Relaxed structures: Pm-3m ZrIr3(110) on Fm-3m Li3Sb(110)

4 cells of ZrIr3(110) on 3 of Li3Sb(110), with [001] along [1-1-2]; the film is strained by +1.4% and +1.4% in the plane and −0.5% along its normal. The learned potential PET-MAD placed the film on the substrate, for up to three pairs of terminations. DFT then relaxed up to 6 Å on each side of the interface, with the rest of the substrate held and the rest of the film rigid, and the same atoms of each slab alone.

The interface (60 Ir, 90 Li, 30 Sb and 20 Zr atoms), relaxed in r2SCAN+rVV10:
200
Lattice="4.6144 6.5257 0 -9.2287 6.5257 0 0 0 48" pbc="T T F"
Li 0.006 1.407 6.5
Li -4.608 5.12 6.507
Li 0.006 5.12 6.507
Li -4.608 7.933 6.5
Li 0.006 7.933 6.5
Li -4.608 11.645 6.507
Sb -6.916 6.53 6.56
Sb -2.302 6.53 6.56
Sb 2.312 6.53 6.56
Li -2.3 3.261 6.83
Li -6.914 9.786 6.83
Li -2.3 9.786 6.83
Sb -4.613 3.265 8.734
Sb 0.001 3.265 8.734
Sb -4.613 9.79 8.734
Li -4.617 6.526 8.842
Li -0.003 6.526 8.842
Li 4.611 6.526 8.842
Li -6.921 4.956 8.859
Li -2.307 4.956 8.859
Li 2.308 4.956 8.859
Li -6.92 8.098 8.861
Li -2.306 8.098 8.861
Li 2.308 8.098 8.861
Li 0 1.631 11.126
Li -2.307 3.263 11.126
Li 2.307 3.263 11.126
Li -4.614 4.894 11.126
Li 0 4.894 11.126
Sb -6.921 6.526 11.126
Sb -2.307 6.526 11.126
Sb 2.307 6.526 11.126
Li -4.614 8.157 11.126
Li 0 8.157 11.126
Li -2.307 9.789 11.126
Li -4.614 11.42 11.126
Li 0 0 13.433
Li -2.307 1.631 13.433
Sb -4.614 3.263 13.433
Sb 0 3.263 13.433
Li -6.921 4.894 13.433
Li -2.307 4.894 13.433
Li 2.307 4.894 13.433
Li -4.614 6.526 13.433
Li 0 6.526 13.433
Li -6.921 8.157 13.433
Li -2.307 8.157 13.433
Sb -4.614 9.789 13.433
Li 0 1.631 15.74
Li -2.307 3.263 15.74
Li 2.307 3.263 15.74
Li -4.614 4.894 15.74
Li 0 4.894 15.74
Sb -6.921 6.526 15.74
Sb -2.307 6.526 15.74
Sb 2.307 6.526 15.74
Li -4.614 8.157 15.74
Li 0 8.157 15.74
Li -2.307 9.789 15.74
Li -4.614 11.42 15.74
Li 0 0 18.047
Li -2.307 1.631 18.047
Sb -4.614 3.263 18.047
Sb 0 3.263 18.047
Li -6.921 4.894 18.047
Li -2.307 4.894 18.047
Li 2.307 4.894 18.047
Li -4.614 6.526 18.047
Li 0 6.526 18.047
Li -6.921 8.157 18.047
Li -2.307 8.157 18.047
Sb -4.614 9.789 18.047
Li 0 1.631 20.355
Li -2.307 3.263 20.355
Li 2.307 3.263 20.355
Li -4.614 4.894 20.355
Li 0 4.894 20.355
Sb -6.921 6.526 20.355
Sb -2.307 6.526 20.355
Sb 2.307 6.526 20.355
Li -4.614 8.157 20.355
Li 0 8.157 20.355
Li -2.307 9.789 20.355
Li -4.614 11.42 20.355
Li 0 0 22.662
Li -2.307 1.631 22.662
Sb -4.614 3.263 22.662
Sb 0 3.263 22.662
Li -6.921 4.894 22.662
Li -2.307 4.894 22.662
Li 2.307 4.894 22.662
Li -4.614 6.526 22.662
Li 0 6.526 22.662
Li -6.921 8.157 22.662
Li -2.307 8.157 22.662
Sb -4.614 9.789 22.662
Li 0.112 1.406 24.941
Li -4.486 4.739 24.906
Li -0.113 5.13 24.926
Sb 2.312 6.528 24.943
Li 0.023 8.18 24.932
Li -4.752 8.311 24.903
Li -4.642 11.393 24.923
Li 2.114 3.635 25.035
Li -2.114 2.874 25.068
Sb -6.841 6.268 25.057
Sb -2.399 6.778 25.055
Li -2.31 9.766 26.348
Li -4.63 6.536 26.791
Sb 0.011 3.294 26.893
Li -2.178 5.03 27.072
Li -7.096 8 27.086
Li -0.748 7.061 27.477
Li -3.86 12.432 27.462
Li 1.578 5.3 27.587
Li -1.446 1.282 27.739
Sb -3.864 3.096 27.655
Sb -5.353 9.897 27.656
Li -5.949 4.992 28.122
Li -3.262 8.02 28.128
Ir 1.099 2.48 29.226
Ir -1.126 4.036 29.223
Ir -3.565 5.651 29.207
Ir -5.67 7.377 29.202
Ir 3.433 5.68 29.262
Ir 1.193 7.332 29.262
Ir -1.235 9.047 29.259
Ir -3.372 10.498 29.262
Ir -1.117 1.597 30.537
Ir 1.11 4.905 30.525
Zr -8.058 6.544 30.504
Zr -1.176 6.486 30.51
Zr -3.447 3.255 30.63
Ir -5.799 4.943 30.594
Ir -3.437 8.085 30.597
Zr -5.789 9.769 30.63
Ir 1.151 2.428 31.955
Ir -1.157 4.07 31.954
Ir -3.46 5.711 31.971
Ir 3.466 5.71 31.957
Ir -5.775 7.316 31.968
Ir 1.143 7.318 31.956
Ir -1.157 8.947 31.959
Ir -3.466 10.604 31.958
Zr -1.158 1.624 33.326
Ir -3.46 3.252 33.347
Zr -5.768 4.873 33.345
Zr 1.152 4.875 33.32
Ir -8.081 6.512 33.322
Ir -1.155 6.514 33.323
Zr -3.467 8.152 33.345
Ir -5.775 9.773 33.347
Ir 1.151 2.433 34.709
Ir -1.157 4.066 34.708
Ir -3.463 5.696 34.709
Ir 3.458 5.696 34.709
Ir -5.771 7.329 34.708
Ir 1.15 7.329 34.708
Ir -1.156 8.959 34.709
Ir -3.464 10.592 34.708
Ir -1.157 1.619 36.097
Zr -3.464 3.25 36.096
Ir -5.771 4.882 36.097
Ir 1.15 4.882 36.097
Zr -8.078 6.513 36.096
Zr -1.157 6.513 36.096
Ir -3.464 8.145 36.097
Zr -5.771 9.776 36.096
Ir 1.158 2.428 37.487
Ir -1.164 4.07 37.486
Ir -3.457 5.691 37.487
Ir 3.465 5.691 37.487
Ir -5.779 7.333 37.486
Ir 1.143 7.333 37.486
Ir -1.15 8.954 37.487
Ir -3.471 10.596 37.486
Zr -1.159 1.621 38.834
Zr -5.774 4.883 38.834
Zr 1.148 4.883 38.834
Zr -3.466 8.146 38.834
Ir -3.464 3.249 38.896
Ir -8.078 6.512 38.896
Ir -1.156 6.512 38.896
Ir -5.771 9.775 38.896
Ir 1.153 2.43 40.312
Ir -1.162 4.067 40.31
Ir -3.462 5.693 40.312
Ir 3.46 5.693 40.312
Ir -5.777 7.33 40.31
Ir 1.145 7.33 40.31
Ir -1.154 8.956 40.312
Ir -3.469 10.593 40.31
Ir -1.157 1.618 41.472
Zr -3.465 3.251 41.544
Ir -5.772 4.881 41.472
Ir 1.15 4.881 41.472
Zr -8.08 6.514 41.544
Zr -1.158 6.514 41.544
Ir -3.464 8.143 41.472
Zr -5.772 9.777 41.544

The strained slab of Pm-3m ZrIr3(110) alone (60 Ir and 20 Zr atoms), relaxed in r2SCAN+rVV10:
80
Lattice="4.6144 6.5257 0 -9.2287 6.5257 0 0 0 25.6" pbc="T T F"
Ir 1.135 2.446 6.686
Ir -1.145 4.058 6.686
Ir -3.48 5.708 6.686
Ir 3.442 5.708 6.686
Ir -5.759 7.32 6.686
Ir 1.162 7.32 6.686
Ir -1.172 8.971 6.686
Ir -3.452 10.583 6.686
Ir -1.159 1.62 7.948
Zr -3.466 3.252 7.911
Ir -5.773 4.883 7.948
Ir 1.148 4.883 7.949
Zr -8.081 6.515 7.911
Zr -1.159 6.515 7.911
Ir -3.466 8.146 7.949
Zr -5.773 9.777 7.911
Ir 1.145 2.438 9.312
Ir -1.155 4.065 9.311
Ir -3.47 5.701 9.312
Ir 3.452 5.701 9.312
Ir -5.77 7.327 9.311
Ir 1.152 7.327 9.311
Ir -1.162 8.964 9.312
Ir -3.462 10.59 9.311
Zr -1.159 1.62 10.716
Ir -3.466 3.251 10.695
Zr -5.773 4.883 10.716
Zr 1.149 4.883 10.716
Ir -8.08 6.514 10.695
Ir -1.159 6.514 10.695
Zr -3.466 8.146 10.716
Ir -5.773 9.777 10.695
Ir 1.149 2.435 12.073
Ir -1.159 4.068 12.072
Ir -3.466 5.698 12.073
Ir 3.456 5.698 12.073
Ir -5.774 7.331 12.072
Ir 1.148 7.331 12.072
Ir -1.158 8.96 12.073
Ir -3.466 10.594 12.072
Ir -1.159 1.62 13.461
Zr -3.466 3.251 13.46
Ir -5.773 4.883 13.461
Ir 1.148 4.883 13.461
Zr -8.08 6.514 13.46
Zr -1.159 6.514 13.46
Ir -3.466 8.146 13.461
Zr -5.773 9.777 13.46
Ir -1.166 4.072 14.85
Ir -5.781 7.334 14.85
Ir 1.141 7.334 14.85
Ir -3.473 10.597 14.85
Ir 1.156 2.429 14.851
Ir -3.459 5.692 14.851
Ir 3.463 5.692 14.851
Ir -1.152 8.955 14.851
Zr -1.161 1.622 16.198
Zr -5.776 4.885 16.198
Zr 1.146 4.885 16.198
Zr -3.468 8.148 16.198
Ir -3.466 3.25 16.26
Ir -8.08 6.513 16.26
Ir -1.159 6.513 16.26
Ir -5.773 9.776 16.26
Ir 1.151 2.432 17.676
Ir -1.164 4.069 17.674
Ir -3.464 5.694 17.676
Ir 3.458 5.694 17.676
Ir -5.779 7.332 17.674
Ir 1.143 7.332 17.674
Ir -1.157 8.957 17.676
Ir -3.471 10.595 17.674
Ir -1.159 1.619 18.836
Ir -5.774 4.882 18.836
Ir 1.148 4.882 18.836
Ir -3.466 8.145 18.836
Zr -3.467 3.252 18.908
Zr -8.082 6.515 18.908
Zr -1.16 6.515 18.908
Zr -5.774 9.778 18.908

The interface (60 Ir, 90 Li, 30 Sb and 20 Zr atoms), relaxed in r2SCAN+rVV10:
200
Lattice="4.6144 6.5257 0 -9.2287 6.5257 0 0 0 50.4" pbc="T T F"
Li 0.006 1.407 7.642
Li -4.608 5.12 7.649
Li 0.006 5.12 7.649
Li -4.608 7.933 7.642
Li 0.006 7.933 7.642
Li -4.608 11.645 7.649
Sb -6.916 6.53 7.702
Sb -2.302 6.53 7.702
Sb 2.312 6.53 7.702
Li -2.3 3.261 7.972
Li -6.914 9.786 7.972
Li -2.3 9.786 7.972
Sb -4.613 3.265 9.876
Sb 0.001 3.265 9.876
Sb -4.613 9.79 9.876
Li -6.921 4.956 10.001
Li -2.307 4.956 10.001
Li 2.308 4.956 10.001
Li -4.617 6.526 9.984
Li -0.003 6.526 9.984
Li 4.611 6.526 9.984
Li -6.92 8.098 10.003
Li -2.306 8.098 10.003
Li 2.308 8.098 10.003
Li 0 1.631 12.268
Li -2.307 3.263 12.268
Li 2.307 3.263 12.268
Li -4.614 4.894 12.268
Li 0 4.894 12.268
Sb -6.921 6.526 12.268
Sb -2.307 6.526 12.268
Sb 2.307 6.526 12.268
Li -4.614 8.157 12.268
Li 0 8.157 12.268
Li -2.307 9.789 12.268
Li -4.614 11.42 12.268
Li 0 0 14.575
Li -2.307 1.631 14.575
Sb -4.614 3.263 14.575
Sb 0 3.263 14.575
Li -6.921 4.894 14.575
Li -2.307 4.894 14.575
Li 2.307 4.894 14.575
Li -4.614 6.526 14.575
Li 0 6.526 14.575
Li -6.921 8.157 14.575
Li -2.307 8.157 14.575
Sb -4.614 9.789 14.575
Li 0 1.631 16.882
Li -2.307 3.263 16.882
Li 2.307 3.263 16.882
Li -4.614 4.894 16.882
Li 0 4.894 16.882
Sb -6.921 6.526 16.882
Sb -2.307 6.526 16.882
Sb 2.307 6.526 16.882
Li -4.614 8.157 16.882
Li 0 8.157 16.882
Li -2.307 9.789 16.882
Li -4.614 11.42 16.882
Li 0 0 19.189
Li -2.307 1.631 19.189
Sb -4.614 3.263 19.189
Sb 0 3.263 19.189
Li -6.921 4.894 19.189
Li -2.307 4.894 19.189
Li 2.307 4.894 19.189
Li -4.614 6.526 19.189
Li 0 6.526 19.189
Li -6.921 8.157 19.189
Li -2.307 8.157 19.189
Sb -4.614 9.789 19.189
Li 0 1.631 21.497
Li -2.307 3.263 21.497
Li 2.307 3.263 21.497
Li -4.614 4.894 21.497
Li 0 4.894 21.497
Sb -6.921 6.526 21.497
Sb -2.307 6.526 21.497
Sb 2.307 6.526 21.497
Li -4.614 8.157 21.497
Li 0 8.157 21.497
Li -2.307 9.789 21.497
Li -4.614 11.42 21.497
Li 0 0 23.804
Li -2.307 1.631 23.804
Sb -4.614 3.263 23.804
Sb 0 3.263 23.804
Li -6.921 4.894 23.804
Li -2.307 4.894 23.804
Li 2.307 4.894 23.804
Li -4.614 6.526 23.804
Li 0 6.526 23.804
Li -6.921 8.157 23.804
Li -2.307 8.157 23.804
Sb -4.614 9.789 23.804
Li -2.603 3.555 25.925
Li -2.045 9.486 25.925
Li -0.128 1.737 26.016
Li -4.725 5.14 25.996
Li 0.088 7.91 25.99
Li -4.505 11.317 26.01
Sb 2.352 6.353 26.094
Sb -6.987 6.7 26.101
Li -6.92 9.784 26.09
Sb -2.313 6.519 26.157
Li -0.07 4.95 26.447
Li -4.557 8.084 26.532
Li 4.594 6.523 27.815
Sb -0.021 9.785 27.837
Li 2.193 8.209 28.054
Li -2.243 11.359 28.053
Li -2.193 4.28 28.874
Li 2.14 5.574 28.921
Li -6.815 7.473 28.925
Li -2.462 8.809 28.927
Sb -0.115 2.655 29.024
Li -4.691 5.929 28.998
Li -0.006 7.104 28.968
Sb -4.563 10.392 29.018
Ir -0.029 4.924 30.564
Ir -4.649 8.125 30.562
Ir 2.301 8.117 30.596
Ir -2.362 11.452 30.597
Zr 2.277 3.26 30.729
Zr 4.584 6.522 30.722
Zr -0.027 9.785 30.695
Zr -2.341 6.524 30.776
Ir -0.049 2.46 31.95
Ir -2.332 4.059 31.855
Ir -4.68 5.722 31.866
Ir 2.245 5.716 31.887
Ir -6.922 7.33 31.887
Ir 0.002 7.323 31.866
Ir -2.342 8.987 31.855
Ir -4.627 10.586 31.95
Ir 2.276 3.26 33.327
Zr -0.043 4.893 33.338
Ir -2.338 6.523 33.336
Ir 4.583 6.523 33.32
Zr -4.633 8.153 33.336
Ir -0.031 9.786 33.344
Zr 2.267 8.16 33.358
Zr -2.329 11.412 33.358
Ir -0.039 2.454 34.702
Ir -2.335 4.072 34.697
Ir -4.649 5.712 34.692
Ir 2.264 5.712 34.692
Ir -6.94 7.333 34.692
Ir -0.028 7.333 34.692
Ir -2.342 8.974 34.697
Ir -4.638 10.592 34.702
Zr 2.276 3.26 36.087
Ir -0.031 4.892 36.087
Zr -2.338 6.523 36.087
Zr 4.584 6.523 36.087
Ir -4.646 8.155 36.087
Ir 2.276 8.154 36.087
Zr -0.031 9.785 36.087
Ir -2.338 11.417 36.087
Ir -0.031 2.445 37.473
Ir -2.338 4.074 37.474
Ir -4.645 5.708 37.473
Ir 2.276 5.708 37.473
Ir -6.952 7.337 37.474
Ir -0.03 7.337 37.474
Ir -2.338 8.97 37.473
Ir -4.645 10.6 37.474
Ir 2.277 3.26 38.853
Zr -0.032 4.894 38.864
Ir -2.338 6.522 38.853
Ir 4.584 6.522 38.853
Zr -4.647 8.157 38.864
Zr 2.275 8.157 38.864
Ir -0.031 9.785 38.853
Zr -2.34 11.42 38.864
Ir -0.017 2.433 40.233
Ir -2.354 4.087 40.234
Ir -4.632 5.696 40.233
Ir 2.29 5.696 40.233
Ir -6.968 7.35 40.234
Ir -0.047 7.35 40.234
Ir -2.324 8.958 40.233
Ir -4.661 10.613 40.234
Zr 2.277 3.264 41.659
Ir -0.03 4.894 41.66
Zr -2.337 6.527 41.659
Zr 4.584 6.527 41.659
Ir -4.644 8.157 41.66
Ir 2.278 8.157 41.66
Zr -0.03 9.79 41.659
Ir -2.337 11.42 41.66
Ir -0.057 2.463 42.853
Ir -2.307 4.055 42.853
Ir -4.671 5.726 42.853
Ir 2.25 5.726 42.853
Ir -6.921 7.318 42.853
Ir 0 7.318 42.853
Ir -2.364 8.989 42.853
Ir -4.614 10.581 42.853

The strained slab of Pm-3m ZrIr3(110) alone (60 Ir and 20 Zr atoms), relaxed in r2SCAN+rVV10:
80
Lattice="4.6144 6.5257 0 -9.2287 6.5257 0 0 0 25.6" pbc="T T F"
Zr 2.273 3.26 6.715
Zr -2.342 6.523 6.715
Zr 4.581 6.522 6.715
Zr -0.033 9.785 6.715
Ir -0.034 4.891 6.778
Ir -4.649 8.153 6.778
Ir 2.274 8.153 6.778
Ir -2.341 11.416 6.778
Ir -0.046 2.452 7.936
Ir -2.328 4.066 7.937
Ir -4.661 5.715 7.936
Ir 2.261 5.715 7.936
Ir -6.943 7.328 7.937
Ir -0.021 7.328 7.937
Ir -2.353 8.978 7.936
Ir -4.635 10.591 7.937
Ir 2.274 3.259 9.336
Ir -2.341 6.522 9.336
Ir 4.581 6.522 9.336
Ir -0.034 9.784 9.336
Zr -0.033 4.891 9.42
Zr -4.648 8.153 9.42
Zr 2.273 8.154 9.42
Zr -2.341 11.417 9.42
Ir -0.03 2.441 10.756
Ir -2.345 4.077 10.756
Ir -4.644 5.703 10.756
Ir 2.278 5.703 10.756
Ir -6.959 7.34 10.756
Ir -0.037 7.34 10.756
Ir -2.337 8.966 10.756
Ir -4.652 10.603 10.756
Zr 2.274 3.259 12.141
Ir -0.033 4.891 12.141
Zr -2.34 6.522 12.141
Zr 4.581 6.522 12.141
Ir -4.648 8.154 12.141
Ir 2.274 8.154 12.141
Zr -0.033 9.784 12.141
Ir -2.341 11.416 12.141
Ir -0.033 2.444 13.528
Ir -2.34 4.074 13.529
Ir -4.648 5.707 13.528
Ir 2.274 5.707 13.528
Ir -6.954 7.337 13.529
Ir -0.033 7.336 13.529
Ir -2.341 8.97 13.528
Ir -4.647 10.599 13.529
Ir 2.274 3.259 14.907
Zr -0.035 4.893 14.918
Ir -2.34 6.522 14.907
Ir 4.581 6.522 14.907
Zr -4.649 8.156 14.918
Zr 2.272 8.156 14.918
Ir -0.033 9.784 14.907
Zr -2.342 11.419 14.918
Ir -0.019 2.432 16.287
Ir -2.356 4.086 16.288
Ir -4.634 5.695 16.287
Ir 2.288 5.695 16.287
Ir -6.971 7.349 16.288
Ir -0.049 7.349 16.288
Ir -2.327 8.957 16.287
Ir -4.663 10.612 16.288
Zr 2.275 3.263 17.713
Ir -0.032 4.893 17.715
Zr -2.34 6.526 17.713
Zr 4.582 6.526 17.713
Ir -4.646 8.156 17.715
Ir 2.275 8.156 17.715
Zr -0.033 9.789 17.713
Ir -2.339 11.419 17.715
Ir -0.059 2.463 18.908
Ir -2.309 4.054 18.907
Ir -4.674 5.726 18.908
Ir 2.248 5.725 18.908
Ir -6.924 7.317 18.907
Ir -0.002 7.317 18.907
Ir -2.366 8.988 18.908
Ir -4.616 10.58 18.907
